Relaxed surfaces of Nb2Te2Se (C2/m)

Miller indices refer to the conventional cell with roughly a = 14.7 Å, b = 3.5 Å, c = 10.3 Å, beta = 122.5°. A slab's termination, or an adsorbate's site, needn't be the most stable one. Unless it was free, the lattice is the bulk crystal's, which may come from another functional.

A (100) slab (12 Nb, 6 Se and 12 Te atoms), relaxed in LDA:
30
Lattice="3.4536 0 0 0 10.2599 0 0 0 31.0786" pbc="T T F"
Te 0 7.83 7.385
Te 1.727 4.529 7.766
Se 1.727 0.592 7.873
Nb 0 2.479 8.46
Nb 1.727 6.987 9.375
Nb 0 9.579 9.471
Nb 1.727 3.823 10.439
Se 0 5.743 10.899
Te 0 1.736 11.004
Te 1.727 8.753 11.451
Te 1.727 3.84 13.496
Te 0 0.58 14.048
Se 0 6.823 14.014
Nb 1.727 8.746 14.439
Nb 0 2.997 15.485
Nb 1.727 5.588 15.594
Nb 0 10.099 16.64
Te 1.727 8.005 17.031
Se 1.727 1.762 17.065
Te 0 4.745 17.582
Te 0 10.092 19.627
Te 1.727 6.849 20.075
Se 1.727 2.842 20.179
Nb 0 4.762 20.64
Nb 1.727 9.266 21.608
Nb 0 1.598 21.704
Nb 1.727 6.106 22.619
Se 0 7.993 23.206
Te 0 4.056 23.313
Te 1.727 0.755 23.693
